Relaxed structures from a DFT study of Fe on Se's site in free-standing monolayer 2H-WSe2

They can include metastable forms and reference structures, such as a clean host or a free molecule. Learned potentials proposed many of the starting structures, and made any amorphous part.

A slab (FeSe71W36, charge +2), relaxed in r2SCAN+rVV10:
108
Lattice="19.7951 0 0 -9.8975 17.143 0 0 0 19" pbc="T T F"
Se 0 1.904 7.768
Se 3.323 1.887 7.823
Se 16.477 1.89 7.826
Se -1.647 4.786 7.827
Se 1.646 4.791 7.821
Se -8.222 16.179 7.824
Se 8.222 16.179 7.822
Se 6.607 1.909 7.887
Se 9.899 1.904 7.888
Se 13.191 1.909 7.888
Se 4.955 4.765 7.873
Se 8.254 4.762 7.889
Se 11.543 4.762 7.89
Se 14.841 4.765 7.876
Se -3.307 7.622 7.888
Se -0.001 7.647 7.873
Se 3.307 7.624 7.886
Se 6.602 7.622 7.889
Se 9.898 7.618 7.887
Se 13.194 7.622 7.89
Se -4.948 10.476 7.888
Se -1.651 10.48 7.894
Se 1.651 10.48 7.893
Se 4.949 10.476 7.887
Se 8.247 10.471 7.889
Se 11.549 10.471 7.89
Se -6.598 13.324 7.888
Se -3.296 13.329 7.894
Se 0 13.333 7.893
Se 3.296 13.33 7.893
Se 6.598 13.324 7.886
Se 9.898 13.326 7.874
Se -4.924 16.176 7.873
Se -1.645 16.19 7.894
Se 1.645 16.19 7.894
Se 4.925 16.177 7.873
W 1.67 2.87 9.465
W 4.931 2.86 9.535
W 14.866 2.86 9.537
W 18.132 2.864 9.476
W 0 5.724 9.516
W 3.293 5.697 9.534
W 16.503 5.696 9.537
W 8.26 14.299 9.535
W 11.536 14.3 9.536
W -6.589 17.137 9.517
W 6.59 17.138 9.516
W 9.896 17.12 9.468
W 6.594 0.002 9.553
W 9.898 0.006 9.561
W 13.201 0.002 9.553
W 8.253 2.857 9.556
W 11.544 2.857 9.557
W 6.597 5.713 9.551
W 9.898 5.72 9.558
W 13.199 5.713 9.553
W -4.95 8.574 9.557
W -1.65 8.566 9.554
W 1.65 8.566 9.552
W 4.951 8.575 9.555
W 8.253 8.568 9.558
W 11.543 8.568 9.559
W -6.596 11.424 9.557
W -3.305 11.425 9.562
W 0 11.431 9.561
W 3.305 11.425 9.56
W 6.597 11.424 9.555
W 9.898 11.43 9.551
W -4.953 14.288 9.554
W -1.647 14.284 9.562
W 1.648 14.284 9.561
W 4.954 14.288 9.552
Fe 0.013 1.9 10.812
Se 3.251 1.894 11.188
Se 6.582 1.912 11.212
Se 9.898 1.907 11.23
Se 13.214 1.912 11.213
Se 16.545 1.893 11.191
Se -1.616 4.725 11.191
Se 1.617 4.726 11.187
Se 4.942 4.758 11.209
Se 8.246 4.763 11.222
Se 11.549 4.763 11.223
Se 14.853 4.758 11.212
Se -3.297 7.6 11.213
Se 0 7.609 11.213
Se 3.298 7.601 11.211
Se 6.599 7.617 11.221
Se 9.898 7.619 11.231
Se 13.197 7.617 11.223
Se -4.951 10.474 11.231
Se -1.651 10.471 11.225
Se 1.652 10.47 11.224
Se 4.952 10.474 11.229
Se 8.25 10.477 11.221
Se 11.545 10.477 11.222
Se -6.613 13.344 11.212
Se -3.304 13.334 11.225
Se 0 13.333 11.232
Se 3.305 13.334 11.224
Se 6.613 13.343 11.211
Se 9.897 13.34 11.209
Se -8.263 16.237 11.189
Se -4.957 16.195 11.214
Se -1.653 16.194 11.225
Se 1.654 16.194 11.225
Se 4.958 16.195 11.213
Se 8.263 16.236 11.188

A slab (FeSe71W36, charge +2), relaxed in r2SCAN+rVV10:
108
Lattice="19.7951 0 0 -9.8975 17.143 0 0 0 19" pbc="T T F"
Se 0.029 1.887 7.721
Se 1.667 4.881 7.743
Se 8.152 16.117 7.743
Se 3.335 1.882 7.874
Se 6.606 1.914 7.925
Se 9.91 1.91 7.935
Se 13.215 1.911 7.915
Se 16.548 1.923 7.884
Se -1.64 4.709 7.884
Se 14.871 4.747 7.924
Se 4.976 4.76 7.874
Se 8.271 4.756 7.916
Se 11.573 4.758 7.929
Se -3.296 7.6 7.914
Se 6.617 7.62 7.889
Se 9.923 7.604 7.917
Se 13.213 7.599 7.929
Se -0.017 7.653 7.869
Se 3.312 7.665 7.858
Se -4.948 10.462 7.935
Se -1.671 10.489 7.909
Se 1.633 10.501 7.883
Se 4.944 10.478 7.876
Se 8.255 10.46 7.888
Se 11.564 10.458 7.916
Se -6.603 13.322 7.924
Se -3.319 13.345 7.936
Se -0.023 13.346 7.914
Se 3.269 13.336 7.882
Se 6.565 13.299 7.858
Se 9.913 13.309 7.873
Se -8.21 16.17 7.872
Se -4.957 16.195 7.942
Se -1.67 16.202 7.936
Se 1.628 16.203 7.91
Se 4.91 16.187 7.869
W 1.637 2.97 9.393
W 9.796 17.095 9.392
W -1.495 2.769 9.519
W 0.025 5.715 9.498
W 3.306 5.745 9.5
W 1.649 8.588 9.536
W 4.955 8.579 9.545
W 3.294 11.432 9.549
W 6.594 11.419 9.544
W 4.934 14.278 9.536
W 8.226 14.265 9.498
W 6.608 17.121 9.498
W 3.292 0.004 9.61
W 6.579 0.017 9.606
W 9.889 0.002 9.596
W 13.196 -0.001 9.566
W 14.895 2.836 9.575
W 4.936 2.876 9.561
W 8.251 2.863 9.595
W 11.574 2.858 9.596
W -3.258 5.682 9.575
W 6.604 5.718 9.56
W 9.914 5.705 9.591
W 13.225 5.699 9.6
W -4.936 8.546 9.596
W -1.649 8.574 9.566
W 8.259 8.566 9.565
W 11.562 8.562 9.59
W -3.306 11.434 9.595
W -0.013 11.431 9.57
W 9.897 11.42 9.559
W 13.193 11.424 9.594
W -4.973 14.293 9.606
W -1.662 14.293 9.596
W 1.64 14.295 9.57
W 11.522 14.287 9.56
Fe 0.81 1.437 10.794
Se 1.646 4.776 11.147
Se 8.234 16.187 11.145
Se 13.241 1.889 11.248
Se 16.635 1.866 11.193
Se -1.548 4.662 11.193
Se 4.928 4.792 11.207
Se 8.244 4.773 11.25
Se -3.263 7.588 11.248
Se 0.014 7.603 11.197
Se 3.296 7.626 11.196
Se 6.596 7.627 11.223
Se 9.901 7.616 11.249
Se -1.648 10.47 11.247
Se 1.651 10.476 11.221
Se 4.946 10.477 11.215
Se 8.239 10.475 11.223
Se 11.536 10.474 11.249
Se 0.001 13.332 11.245
Se 3.299 13.332 11.221
Se 6.592 13.333 11.195
Se 9.861 13.335 11.206
Se 1.657 16.192 11.247
Se 4.969 16.186 11.198
Se 3.222 1.94 11.252
Se 6.575 1.935 11.256
Se 9.91 1.909 11.26
Se 14.899 4.731 11.251
Se 11.568 4.758 11.266
Se 13.21 7.604 11.266
Se -4.947 10.462 11.259
Se -6.637 13.339 11.255
Se -3.312 13.337 11.266
Se -8.317 16.238 11.252
Se -4.958 16.195 11.279
Se -1.66 16.2 11.266

A slab (FeSe71W36, charge +2, net moment 4 μB), relaxed in r2SCAN+rVV10:
108
Lattice="19.7951 0 0 -9.8975 17.143 0 0 0 19" pbc="T T F"
Se 0.001 1.907 7.738
Se 3.314 1.905 7.839
Se 16.485 1.905 7.84
Se -1.656 4.767 7.838
Se 1.657 4.769 7.836
Se -8.251 16.18 7.847
Se 8.252 16.181 7.845
Se 6.599 1.908 7.907
Se 9.898 1.911 7.919
Se 13.199 1.91 7.906
Se 4.952 4.765 7.905
Se 8.253 4.763 7.922
Se 11.545 4.762 7.922
Se 14.843 4.765 7.906
Se -3.307 7.613 7.908
Se -0.001 7.629 7.897
Se 3.309 7.615 7.908
Se 6.6 7.617 7.922
Se 9.898 7.622 7.928
Se 13.197 7.619 7.923
Se -4.954 10.475 7.922
Se -1.65 10.476 7.911
Se 1.651 10.475 7.91
Se 4.953 10.475 7.921
Se 8.253 10.474 7.923
Se 11.544 10.473 7.925
Se -6.603 13.329 7.911
Se -3.302 13.327 7.912
Se -0.001 13.335 7.914
Se 3.302 13.328 7.91
Se 6.604 13.328 7.91
Se 9.898 13.332 7.907
Se -4.94 16.186 7.893
Se -1.645 16.191 7.911
Se 1.646 16.19 7.911
Se 4.94 16.186 7.893
W 3.273 0.011 9.523
W 16.523 0.01 9.522
W -0.001 0.069 9.466
W -1.6 2.827 9.455
W 1.604 2.829 9.452
W 0.001 5.682 9.522
W 6.594 0.002 9.57
W 9.899 0.005 9.581
W 13.2 0.004 9.569
W 4.927 2.855 9.559
W 8.239 2.856 9.585
W 11.557 2.854 9.585
W 14.87 2.854 9.559
W -3.28 5.692 9.56
W 3.281 5.693 9.559
W 6.597 5.71 9.585
W 9.899 5.717 9.593
W 13.198 5.711 9.586
W -4.945 8.567 9.587
W -1.656 8.563 9.571
W 1.655 8.562 9.57
W 4.948 8.567 9.586
W 8.244 8.571 9.594
W 11.551 8.569 9.594
W -3.298 11.425 9.583
W 0.001 11.427 9.579
W 3.297 11.426 9.582
W 6.605 11.43 9.587
W 9.898 11.438 9.588
W 13.19 11.432 9.588
W -8.256 14.306 9.564
W -4.955 14.293 9.572
W -1.656 14.286 9.579
W 1.656 14.284 9.578
W 4.956 14.291 9.57
W 8.256 14.308 9.562
Fe 0.011 1.938 11.246
Se 3.217 1.897 11.189
Se 6.571 1.903 11.239
Se 13.226 1.903 11.239
Se 16.581 1.894 11.188
Se -1.597 4.687 11.193
Se 1.599 4.688 11.192
Se 4.929 4.752 11.234
Se 14.866 4.751 11.235
Se -3.287 7.592 11.24
Se 0 7.585 11.214
Se 3.289 7.593 11.238
Se -1.645 10.465 11.245
Se 1.647 10.464 11.244
Se -3.308 13.336 11.245
Se 0 13.335 11.244
Se 3.309 13.337 11.244
Se -6.609 13.356 11.241
Se 6.61 13.354 11.239
Se 9.896 13.358 11.24
Se -4.977 16.21 11.219
Se -1.655 16.194 11.243
Se 1.657 16.192 11.242
Se 4.977 16.209 11.216
Se -8.285 16.269 11.195
Se 8.285 16.268 11.193
Se 9.898 1.906 11.25
Se 8.245 4.758 11.255
Se 11.552 4.756 11.256
Se 6.591 7.612 11.257
Se 9.897 7.621 11.262
Se 13.205 7.613 11.258
Se -4.949 10.477 11.252
Se 4.948 10.478 11.25
Se 8.251 10.482 11.258
Se 11.545 10.481 11.258

A slab (FeSe71W36, net moment 4 μB), relaxed in r2SCAN+rVV10:
108
Lattice="19.7951 0 0 -9.8975 17.143 0 0 0 19" pbc="T T F"
Se -0.019 1.893 7.753
Se 16.48 1.904 7.829
Se -1.663 4.819 7.796
Se -8.204 16.149 7.795
Se 8.24 16.175 7.828
Se 3.286 1.905 7.853
Se 6.589 1.91 7.904
Se 9.894 1.909 7.915
Se 13.195 1.911 7.899
Se 1.644 4.749 7.854
Se 4.937 4.754 7.909
Se 8.237 4.759 7.919
Se 11.537 4.761 7.911
Se 14.835 4.766 7.883
Se -3.308 7.636 7.879
Se 0.006 7.642 7.874
Se 3.3 7.607 7.905
Se 6.591 7.61 7.919
Se 9.888 7.612 7.916
Se 13.188 7.619 7.9
Se -4.948 10.476 7.894
Se -1.644 10.487 7.89
Se 1.66 10.482 7.901
Se 4.952 10.469 7.915
Se 8.243 10.466 7.91
Se 11.544 10.467 7.9
Se -6.587 13.316 7.879
Se -3.286 13.331 7.889
Se 0.011 13.339 7.902
Se 3.307 13.334 7.906
Se 6.604 13.327 7.898
Se 9.896 13.32 7.882
Se -4.925 16.182 7.873
Se -1.638 16.195 7.901
Se 1.655 16.195 7.906
Se 4.949 16.19 7.89
W -1.623 2.914 9.423
W -9.834 17.136 9.422
W 16.527 0.017 9.513
W 1.558 2.803 9.485
W 14.87 2.86 9.539
W -3.29 5.718 9.526
W -0.019 5.709 9.505
W -1.651 8.576 9.545
W -8.24 14.291 9.525
W -4.945 14.281 9.544
W 8.263 14.303 9.538
W -6.612 17.127 9.505
W 6.598 -0.002 9.558
W 9.902 0.001 9.573
W 13.209 0.007 9.563
W 4.914 2.843 9.559
W 8.236 2.853 9.58
W 11.553 2.857 9.575
W 3.271 5.689 9.559
W 6.583 5.704 9.582
W 9.891 5.71 9.582
W 13.196 5.715 9.563
W -4.949 8.572 9.558
W 1.649 8.57 9.558
W 4.94 8.561 9.58
W 8.242 8.566 9.582
W 11.545 8.569 9.572
W -6.597 11.426 9.558
W -3.295 11.43 9.557
W 0.005 11.43 9.563
W 3.304 11.431 9.574
W 6.602 11.432 9.575
W 9.899 11.426 9.563
W -1.645 14.287 9.563
W 1.659 14.29 9.57
W 4.962 14.291 9.562
Fe -0.131 1.828 11.183
Se 3.2 1.871 11.183
Se 6.567 1.896 11.23
Se 9.898 1.904 11.24
Se 13.231 1.912 11.225
Se 16.6 1.924 11.169
Se -1.621 4.736 11.176
Se 1.572 4.69 11.184
Se 4.914 4.74 11.232
Se 8.237 4.755 11.247
Se 11.554 4.761 11.239
Se 14.868 4.761 11.206
Se -3.291 7.609 11.209
Se -0.007 7.6 11.198
Se 3.277 7.594 11.231
Se 6.588 7.611 11.247
Se 9.897 7.618 11.243
Se 13.203 7.618 11.23
Se -4.946 10.477 11.223
Se -1.648 10.472 11.221
Se 1.649 10.472 11.23
Se 4.95 10.476 11.24
Se 8.252 10.481 11.238
Se 11.55 10.48 11.23
Se -6.603 13.344 11.208
Se -3.302 13.335 11.22
Se 0.004 13.335 11.229
Se 3.313 13.342 11.234
Se 6.623 13.358 11.224
Se 9.909 13.351 11.205
Se -8.255 16.226 11.176
Se -4.968 16.192 11.197
Se -1.653 16.191 11.23
Se 1.665 16.197 11.234
Se 4.989 16.213 11.206
Se 8.317 16.269 11.169

A slab (FeSe71W36, net moment 2 μB), relaxed in r2SCAN+rVV10:
108
Lattice="19.7951 0 0 -9.8975 17.143 0 0 0 19" pbc="T T F"
Se 0.001 1.905 7.741
Se 3.316 1.904 7.836
Se 16.481 1.904 7.837
Se -1.657 4.774 7.836
Se 1.656 4.774 7.841
Se -8.241 16.178 7.836
Se 8.241 16.179 7.842
Se 6.602 1.909 7.908
Se 9.898 1.908 7.922
Se 13.194 1.909 7.908
Se 4.952 4.763 7.903
Se 8.249 4.763 7.925
Se 11.545 4.763 7.925
Se 14.842 4.764 7.904
Se -3.305 7.618 7.909
Se -0.001 7.632 7.89
Se 3.305 7.619 7.908
Se 6.6 7.619 7.926
Se 9.897 7.619 7.931
Se 13.194 7.62 7.925
Se -4.952 10.474 7.923
Se -1.652 10.478 7.913
Se 1.652 10.478 7.913
Se 4.952 10.474 7.923
Se 8.249 10.474 7.926
Se 11.546 10.474 7.926
Se -6.603 13.329 7.909
Se -3.297 13.328 7.912
Se 0.001 13.332 7.915
Se 3.299 13.329 7.913
Se 6.601 13.328 7.908
Se 9.898 13.33 7.905
Se -4.933 16.18 7.884
Se -1.644 16.19 7.911
Se 1.647 16.191 7.912
Se 4.938 16.184 7.892
W -1.605 2.832 9.449
W 3.29 0.005 9.515
W 16.513 0.011 9.52
W 0.005 0.061 9.452
W 1.598 2.82 9.453
W -0.002 5.696 9.519
W 6.593 0.001 9.566
W 9.898 0 9.581
W 13.202 0.003 9.569
W 4.926 2.852 9.553
W 8.242 2.856 9.585
W 11.553 2.856 9.585
W 14.868 2.853 9.554
W -3.284 5.695 9.555
W 3.285 5.697 9.554
W 6.592 5.71 9.584
W 9.897 5.713 9.594
W 13.202 5.711 9.584
W -4.945 8.566 9.586
W -1.649 8.565 9.569
W 1.649 8.564 9.568
W 4.945 8.566 9.586
W 8.247 8.572 9.594
W 11.548 8.572 9.594
W -6.601 11.434 9.586
W -3.299 11.427 9.582
W 0 11.425 9.579
W 3.3 11.428 9.582
W 6.6 11.434 9.586
W 9.898 11.435 9.585
W -8.256 14.31 9.555
W -4.952 14.289 9.567
W -1.651 14.286 9.578
W 1.652 14.286 9.579
W 4.954 14.289 9.569
W 8.255 14.306 9.554
Fe 0.02 1.905 11.223
Se 3.206 1.891 11.178
Se 6.569 1.903 11.232
Se 9.898 1.903 11.248
Se 13.226 1.904 11.234
Se 16.586 1.901 11.182
Se -1.598 4.683 11.183
Se 1.597 4.683 11.177
Se 4.924 4.746 11.23
Se 14.869 4.748 11.229
Se -3.284 7.593 11.234
Se -0.001 7.586 11.214
Se 3.284 7.593 11.234
Se -4.948 10.477 11.248
Se -1.648 10.466 11.241
Se 1.648 10.466 11.241
Se 4.948 10.476 11.249
Se -3.306 13.339 11.24
Se 0 13.333 11.242
Se 3.307 13.339 11.241
Se -6.612 13.36 11.233
Se 6.613 13.358 11.235
Se 9.898 13.362 11.23
Se -4.973 16.204 11.213
Se -1.658 16.193 11.24
Se 1.658 16.194 11.241
Se 4.977 16.207 11.214
Se -8.285 16.281 11.181
Se 8.29 16.272 11.178
Se 8.24 4.757 11.253
Se 11.555 4.757 11.253
Se 6.591 7.614 11.253
Se 9.897 7.619 11.259
Se 13.204 7.614 11.253
Se 8.248 10.485 11.254
Se 11.547 10.485 11.254

A slab (FeSe71W36, charge +1, net moment 3 μB), relaxed in r2SCAN+rVV10:
108
Lattice="19.7951 0 0 -9.8975 17.143 0 0 0 19" pbc="T T F"
Se 0.001 1.904 7.739
Se 3.312 1.906 7.84
Se 16.487 1.908 7.844
Se -1.658 4.767 7.844
Se 1.658 4.772 7.84
Se -8.246 16.178 7.844
Se 8.245 16.178 7.842
Se 6.6 1.911 7.911
Se 9.898 1.909 7.923
Se 13.196 1.911 7.911
Se 4.953 4.763 7.907
Se 8.251 4.763 7.924
Se 11.546 4.764 7.925
Se 14.843 4.763 7.91
Se -3.306 7.615 7.912
Se -0.001 7.63 7.896
Se 3.306 7.617 7.91
Se 6.602 7.619 7.924
Se 9.898 7.618 7.93
Se 13.194 7.619 7.926
Se -4.953 10.473 7.924
Se -1.653 10.477 7.914
Se 1.652 10.477 7.913
Se 4.953 10.473 7.922
Se 8.25 10.473 7.924
Se 11.547 10.473 7.926
Se -6.604 13.329 7.912
Se -3.3 13.329 7.915
Se 0 13.333 7.917
Se 3.299 13.329 7.913
Se 6.603 13.328 7.91
Se 9.898 13.328 7.908
Se -4.939 16.184 7.897
Se -1.647 16.192 7.914
Se 1.647 16.192 7.914
Se 4.939 16.184 7.896
W 3.275 0.013 9.523
W 16.52 0.012 9.522
W -0.001 0.059 9.457
W -1.595 2.825 9.46
W 1.602 2.829 9.453
W 0 5.686 9.522
W 6.593 0.004 9.572
W 9.898 0.001 9.583
W 13.203 0.004 9.572
W 4.925 2.853 9.56
W 8.242 2.858 9.587
W 11.554 2.858 9.588
W 14.871 2.853 9.562
W -3.284 5.694 9.563
W 3.285 5.695 9.56
W 6.595 5.711 9.586
W 9.898 5.713 9.594
W 13.201 5.711 9.587
W -4.946 8.565 9.588
W -1.651 8.564 9.572
W 1.651 8.563 9.571
W 4.947 8.565 9.586
W 8.248 8.571 9.594
W 11.548 8.571 9.595
W -6.602 11.433 9.588
W -3.301 11.427 9.584
W 0 11.424 9.58
W 3.301 11.427 9.583
W 6.602 11.432 9.586
W 9.898 11.433 9.587
W -8.258 14.308 9.562
W -4.956 14.288 9.573
W -1.653 14.287 9.58
W 1.653 14.287 9.58
W 4.956 14.288 9.571
W 8.257 14.307 9.56
Fe 0.02 1.904 11.233
Se 3.213 1.897 11.19
Se 6.572 1.905 11.238
Se 13.223 1.904 11.239
Se 16.583 1.895 11.191
Se -1.599 4.69 11.192
Se 1.601 4.691 11.189
Se 14.866 4.75 11.237
Se 4.93 4.751 11.234
Se -3.286 7.595 11.24
Se 0 7.585 11.216
Se 3.287 7.595 11.238
Se -1.648 10.467 11.244
Se 1.649 10.466 11.243
Se 4.949 10.476 11.25
Se -3.307 13.338 11.244
Se 0 13.333 11.244
Se 3.307 13.338 11.243
Se -6.613 13.356 11.24
Se 6.612 13.355 11.238
Se 9.897 13.355 11.236
Se -4.978 16.207 11.217
Se -1.658 16.194 11.244
Se 1.658 16.193 11.244
Se 4.978 16.206 11.216
Se -8.285 16.271 11.191
Se 8.284 16.267 11.189
Se 9.898 1.904 11.251
Se 8.242 4.759 11.256
Se 11.553 4.758 11.257
Se 6.593 7.615 11.255
Se 9.898 7.618 11.261
Se 13.202 7.614 11.257
Se -4.948 10.475 11.252
Se 8.248 10.482 11.256
Se 11.546 10.482 11.257

A slab (FeSe71W36, charge +1, net moment 3 μB), relaxed in HSE06:
108
Lattice="19.7233 0 0 -9.8616 17.0809 0 0 0 19" pbc="T T F"
Se 0 1.897 7.714
Se 3.295 1.906 7.805
Se 16.43 1.906 7.808
Se -1.654 4.745 7.808
Se 1.654 4.748 7.805
Se -8.222 16.121 7.806
Se 8.221 16.121 7.806
Se 6.574 1.905 7.872
Se 9.862 1.903 7.884
Se 13.15 1.905 7.873
Se 4.935 4.747 7.87
Se 8.22 4.747 7.885
Se 11.504 4.747 7.886
Se 14.789 4.746 7.872
Se -3.293 7.586 7.873
Se 0 7.598 7.858
Se 3.294 7.587 7.872
Se 6.578 7.591 7.885
Se 9.862 7.591 7.891
Se 13.146 7.591 7.886
Se -4.935 10.435 7.884
Se -1.647 10.438 7.874
Se 1.646 10.439 7.874
Se 4.935 10.436 7.883
Se 8.22 10.436 7.885
Se 11.504 10.435 7.886
Se -6.582 13.282 7.873
Se -3.289 13.282 7.874
Se 0 13.285 7.876
Se 3.288 13.282 7.874
Se 6.581 13.282 7.872
Se 9.862 13.281 7.871
Se -4.925 16.128 7.858
Se -1.642 16.134 7.874
Se 1.642 16.134 7.874
Se 4.925 16.129 7.859
W -0.001 0.058 9.419
W -1.591 2.816 9.422
W 1.594 2.818 9.418
W 3.258 0.017 9.482
W 6.568 0.005 9.528
W 9.862 0.001 9.54
W 13.156 0.005 9.529
W 16.465 0.016 9.483
W 4.906 2.844 9.52
W 8.212 2.848 9.544
W 11.512 2.848 9.545
W 14.817 2.844 9.522
W -3.273 5.673 9.522
W 0 5.66 9.482
W 3.273 5.673 9.52
W 6.571 5.691 9.544
W 13.153 5.691 9.545
W -4.928 8.534 9.545
W -1.645 8.532 9.529
W 1.645 8.532 9.528
W 4.929 8.534 9.544
W -6.579 11.392 9.545
W -3.289 11.386 9.54
W 0 11.383 9.536
W 3.288 11.386 9.539
W 6.579 11.392 9.544
W 9.862 11.391 9.545
W -4.939 14.237 9.529
W -1.647 14.236 9.536
W 1.647 14.236 9.536
W 4.939 14.237 9.528
W -8.229 14.256 9.521
W 8.228 14.256 9.521
W 9.862 5.693 9.552
W 8.218 8.541 9.551
W 11.506 8.54 9.552
Se 3.203 1.89 11.148
Se 16.52 1.889 11.149
Se -1.594 4.675 11.149
Se 1.595 4.676 11.148
Se -8.254 16.209 11.149
Se 8.253 16.208 11.148
Se 6.549 1.898 11.193
Se 9.862 1.897 11.204
Se 13.174 1.898 11.194
Se 4.914 4.735 11.191
Se 8.212 4.742 11.21
Se 11.511 4.742 11.211
Se 14.81 4.734 11.193
Se -3.274 7.569 11.193
Se 0 7.556 11.169
Se 3.275 7.569 11.192
Se 6.569 7.588 11.21
Se 9.862 7.591 11.214
Se 13.154 7.588 11.211
Se -4.93 10.438 11.204
Se -1.642 10.429 11.196
Se 1.642 10.429 11.196
Se 4.93 10.438 11.203
Se 8.218 10.444 11.21
Se 11.505 10.444 11.21
Se -6.588 13.307 11.193
Se -3.295 13.291 11.196
Se 0 13.285 11.196
Se 3.294 13.29 11.196
Se 6.587 13.307 11.193
Se 9.861 13.305 11.192
Se -4.961 16.149 11.169
Se -1.653 16.135 11.196
Se 1.652 16.135 11.196
Se 4.961 16.149 11.17
Fe 0.011 1.896 11.286

A slab (FeSe71W36, net moment 4 μB), relaxed in HSE06:
108
Lattice="19.7233 0 0 -9.8616 17.0809 0 0 0 19" pbc="T T F"
Se -0.019 1.888 7.751
Se 3.273 1.902 7.842
Se 16.421 1.9 7.82
Se 1.64 4.729 7.843
Se -1.659 4.795 7.791
Se -8.182 16.094 7.791
Se 8.214 16.119 7.821
Se 6.564 1.904 7.893
Se 9.857 1.903 7.902
Se 13.147 1.905 7.886
Se 4.92 4.738 7.898
Se 8.208 4.743 7.906
Se 11.495 4.745 7.898
Se 14.781 4.749 7.873
Se -3.296 7.606 7.87
Se 0.004 7.611 7.864
Se 3.288 7.579 7.893
Se 6.568 7.584 7.907
Se 9.852 7.586 7.904
Se 13.141 7.592 7.889
Se -4.931 10.438 7.883
Se -1.639 10.448 7.878
Se 1.652 10.443 7.889
Se 4.933 10.432 7.903
Se 8.213 10.43 7.899
Se 11.502 10.431 7.889
Se -6.567 13.27 7.87
Se -3.277 13.283 7.878
Se 0.009 13.29 7.889
Se 3.294 13.286 7.892
Se 6.581 13.281 7.887
Se 9.86 13.273 7.873
Se -4.911 16.125 7.863
Se -1.634 16.136 7.888
Se 1.648 16.137 7.892
Se 4.934 16.133 7.879
W 0.062 0.002 9.415
W -1.615 2.899 9.414
W 6.572 0 9.542
W 13.16 0.007 9.546
W 16.468 0.019 9.5
W 1.557 2.794 9.468
W 4.897 2.835 9.545
W 14.814 2.851 9.525
W -3.279 5.695 9.515
W -0.018 5.684 9.493
W 3.261 5.669 9.545
W 13.148 5.695 9.549
W -4.932 8.541 9.544
W -1.645 8.544 9.531
W 1.642 8.538 9.543
W -6.574 11.386 9.544
W -3.284 11.389 9.542
W 0.004 11.388 9.547
W 9.863 11.386 9.549
W -8.212 14.241 9.515
W -4.928 14.231 9.53
W -1.64 14.236 9.547
W 4.943 14.24 9.546
W 8.233 14.251 9.526
W -6.591 17.069 9.492
W 9.865 0.001 9.556
W 8.206 2.844 9.563
W 11.51 2.848 9.559
W 6.56 5.685 9.567
W 9.855 5.69 9.566
W 4.922 8.531 9.564
W 8.212 8.537 9.566
W 11.502 8.539 9.557
W 3.29 11.389 9.557
W 6.578 11.391 9.559
W 1.652 14.239 9.553
Fe -0.114 1.833 11.249
Se 3.191 1.866 11.167
Se 6.544 1.89 11.211
Se 9.862 1.897 11.219
Se 13.18 1.905 11.205
Se 16.532 1.917 11.153
Se -1.616 4.718 11.163
Se 1.568 4.674 11.166
Se 4.899 4.726 11.215
Se 8.207 4.739 11.227
Se 11.511 4.744 11.22
Se 14.811 4.744 11.189
Se -3.28 7.581 11.192
Se -0.007 7.571 11.18
Se 3.265 7.568 11.212
Se 6.564 7.585 11.227
Se 9.861 7.591 11.224
Se 13.154 7.591 11.212
Se -4.928 10.44 11.205
Se -1.643 10.434 11.202
Se 1.642 10.434 11.21
Se 4.931 10.438 11.22
Se 8.221 10.444 11.22
Se 11.508 10.443 11.212
Se -6.579 13.297 11.192
Se -3.29 13.288 11.202
Se 0.003 13.287 11.209
Se 3.3 13.294 11.213
Se 6.596 13.309 11.205
Se 9.871 13.302 11.19
Se -4.951 16.136 11.179
Se -1.648 16.132 11.21
Se 1.658 16.138 11.213
Se -8.225 16.17 11.163
Se 4.97 16.154 11.186
Se 8.284 16.208 11.153
